Relaxed crystal structures

CsH (P63/mmc), relaxed in r2SCAN+rVV10:
{"group": "P6_3/mmc", "cell": {"a": 4.292, "c": 7.78}, "sites": [["Cs", "2a", 0, 0, 0], ["H", "2c", "1/3", "2/3", 0.25]]}

CsH (Fd-3m), relaxed in r2SCAN+rVV10:
{"group": "Fd-3m", "origin": 1, "cell": {"a": 7.878}, "sites": [["Cs", "8a", 0, 0, 0], ["H", "8b", 0.5, 0.5, 0.5]]}

CsH (P6/mmm), relaxed in r2SCAN+rVV10:
{"group": "P6/mmm", "cell": {"a": 7.166, "c": 4.392}, "sites": [["Cs", "1a", 0, 0, 0], ["Cs", "2d", "1/3", "2/3", 0.5], ["H", "3f", 0.5, 0, 0]]}

CsH (Fm-3m), no spin, relaxed in r2SCAN+rVV10:
{"group": "Fm-3m", "cell": {"a": 6.289}, "sites": [["Cs", "4a", 0, 0, 0], ["H", "4b", 0.5, 0.5, 0.5]]}

CsH (I41/amd), no spin, relaxed in r2SCAN+rVV10:
{"group": "I4_1/amd", "origin": 1, "cell": {"a": 4.306, "c": 12.829}, "sites": [["Cs", "4a", 0, 0, 0], ["H", "4b", 0, 0, 0.5]]}

CsH (Pm-3m), relaxed in r2SCAN+rVV10:
{"group": "Pm-3m", "cell": {"a": 6.093}, "sites": [["Cs", "3c", 0, 0.5, 0.5], ["H", "3d", 0.5, 0, 0]]}

CsH (P63/mmc), relaxed in r2SCAN+rVV10:
{"group": "P6_3/mmc", "cell": {"a": 5.271, "c": 6.281}, "sites": [["Cs", "2c", "1/3", "2/3", 0.25], ["H", "2d", "1/3", "2/3", 0.75]]}
